Relaxed structures: ZnN6

In ZnN6, a fraction x of the Zn atoms was replaced by Cd. Every composition used one cell of 14 atoms with 2 of these sites, and the atoms and the lattice relaxed.

ZnN6 (C2), relaxed in optB88-vdW (SIESTA):
{"group": "C2", "cell": {"a": 10.876, "b": 5.637, "c": 7.061, "beta": 116.91}, "sites": [["N", "2a", 0, 0.4102, 0], ["N", "2a", 0, 0.6191, 0], ["N", "2a", 0, 0.8427, 0], ["N", "2b", 0, 0.1849, 0.5], ["N", "4c", 0.0951, 0.1983, 0.6766], ["N", "4c", 0.1607, 0.6675, 0.472], ["N", "4c", 0.1907, 0.681, 0.6545], ["N", "4c", 0.2188, 0.6995, 0.8474], ["Zn", "4c", 0.1423, 0.9916, 0.9303]]}

ZnCdN12 (P1), relaxed in PBEsol (our DFT code):
14
Lattice="5.7341 -2.5336 -0.0573 5.9641 2.9904 -0.17 -3.21 -0.2512 6.6774" pbc="T T T"
Zn 9.703 0.326 0.324
N 2.786 1.359 0.991
N 3.911 -1.534 2.071
N 2.728 1.211 2.2
N 4.31 -1.653 3.169
N 6.258 0.992 3.321
N 2.697 1.094 3.336
N 4.737 -1.675 4.257
N 5.978 1.045 4.429
N 5.648 1.134 5.599
Cd -1.641 -0.031 6.225
N 2.565 -0.582 6.271
N 2.544 0.559 6.395
N 2.498 1.76 6.522

ZnCdN12 (P1), relaxed in HSE06 (our DFT code):
14
Lattice="5.8578 -2.672 -0.017 6.0512 3.0594 -0.0449 -3.1793 -0.1428 6.6655" pbc="T T T"
N 5.847 2.117 -0.035
Zn 9.915 0.249 0.45
N 2.863 1.369 1.014
N 3.932 -1.683 2.122
N 2.744 1.21 2.212
N 4.356 -1.747 3.202
N 2.649 1.08 3.327
N 6.428 1.058 3.449
N 4.793 -1.728 4.272
N 6.183 1.126 4.547
N 5.894 1.229 5.721
Cd -1.473 0 6.252
N 2.767 -0.355 6.466
N 2.722 0.769 6.546

CdN6 (C2), relaxed in PBEsol (our DFT code):
{"group": "C2", "cell": {"a": 13.9, "b": 5.519, "c": 5.532, "beta": 104.49}, "sites": [["Cd", "4c", 0.1425, 0.9888, 0.9903], ["N", "2a", 0, 0.3728, 0], ["N", "2a", 0, 0.5817, 0], ["N", "2a", 0, 0.8004, 0], ["N", "2b", 0, 0.146, 0.5], ["N", "4c", 0.0846, 0.1503, 0.6067], ["N", "4c", 0.1921, 0.7285, 0.3744], ["N", "4c", 0.2135, 0.7259, 0.5894], ["N", "4c", 0.234, 0.7223, 0.8141]]}

CdN6 (C2), relaxed in HSE06 (our DFT code):
{"group": "C2", "cell": {"a": 13.947, "b": 5.796, "c": 5.622, "beta": 105.06}, "sites": [["Cd", "4c", 0.1456, 0.9777, 0.9828], ["N", "2a", 0, 0.4119, 0], ["N", "2a", 0, 0.6073, 0], ["N", "2a", 0, 0.8154, 0], ["N", "2b", 0, 0.1395, 0.5], ["N", "4c", 0.0833, 0.143, 0.6081], ["N", "4c", 0.1947, 0.7252, 0.3865], ["N", "4c", 0.2153, 0.7194, 0.5953], ["N", "4c", 0.2354, 0.7141, 0.8158]]}

CdN6 (C2), relaxed in optB88-vdW (SIESTA):
{"group": "C2", "cell": {"a": 13.683, "b": 5.301, "c": 5.357, "beta": 98.72}, "sites": [["Cd", "4c", 0.1436, 0.0575, 0.9738], ["N", "2a", 0, 0.3798, 0], ["N", "2a", 0, 0.6054, 0], ["N", "2a", 0, 0.8369, 0], ["N", "2b", 0, 0.1684, 0.5], ["N", "4c", 0.0894, 0.1722, 0.5567], ["N", "4c", 0.1845, 0.6764, 0.3588], ["N", "4c", 0.2009, 0.6802, 0.5824], ["N", "4c", 0.2123, 0.6848, 0.8182]]}
